Relaxed surfaces of BeZnSe2 (R3m)

Miller indices refer to the conventional cell with roughly a = 3.8 Å, c = 18.7 Å. A slab's termination, or an adsorbate's site, needn't be the most stable one. Unless it was free, the lattice is the bulk crystal's, which may come from another functional.

A (11-20) slab (7 Be, 14 Se and 7 Zn atoms), relaxed in r2SCAN+rVV10:
28
Lattice="6.6097 0 0 2.2032 6.2609 0 0 0 25.3883" pbc="T T F"
Se 2.15 4.088 6.643
Se 4.421 0.652 7.045
Zn 4.119 2.986 7.323
Be 8.576 6.063 7.511
Zn 1.186 3.167 8.683
Se 5.567 4.064 8.847
Be 3.366 0.019 8.902
Se 1.163 0.716 8.944
Se 2.236 4.04 10.725
Be 0.044 0.01 10.83
Se 4.452 0.69 10.821
Zn 4.466 3.123 10.781
Be 3.359 0.01 12.694
Se 1.154 0.687 12.694
Zn 1.169 3.128 12.694
Se 5.56 4.055 12.694
Be 0.044 0.01 14.558
Se 4.452 0.69 14.567
Zn 4.466 3.123 14.607
Se 2.236 4.04 14.663
Se 1.163 0.716 16.444
Be 3.366 0.019 16.486
Se 5.567 4.064 16.541
Zn 1.186 3.167 16.706
Be 8.576 6.063 17.878
Zn 4.119 2.986 18.065
Se 4.421 0.652 18.344
Se 2.15 4.088 18.745

A (01-18) slab (7 Be, 14 Se and 7 Zn atoms), relaxed in r2SCAN+rVV10 with the first 12 atoms held:
28
Lattice="3.8161 0 0 0 10.8104 0 0 0 25.6144" pbc="T T F"
Se 0 9.437 10.798
Zn 1.908 2.727 10.863
Be 1.908 8.144 10.88
Se 0 4.167 10.988
Se 1.908 6.743 12.712
Zn 0 0.032 12.777
Be 0 5.45 12.794
Se 1.908 1.473 12.902
Se 0 4.049 14.626
Be 1.908 2.756 14.708
Zn 1.908 8.149 14.691
Se 0 9.589 14.816
Se 0 9.874 6.884
Se 0 3.843 7.018
Zn 1.908 8.646 7.456
Be 1.908 2.908 7.593
Zn 0 5.391 8.886
Be 0 10.793 8.91
Se 1.908 1.232 8.974
Se 1.908 6.877 9.017
Se 1.908 1.36 16.477
Be 0 0.099 16.614
Zn 0 5.348 16.777
Se 1.908 6.854 16.764
Be 1.908 8.649 17.976
Zn 1.908 3.003 18.193
Se 0 9.658 18.449
Se 0 4.159 18.903
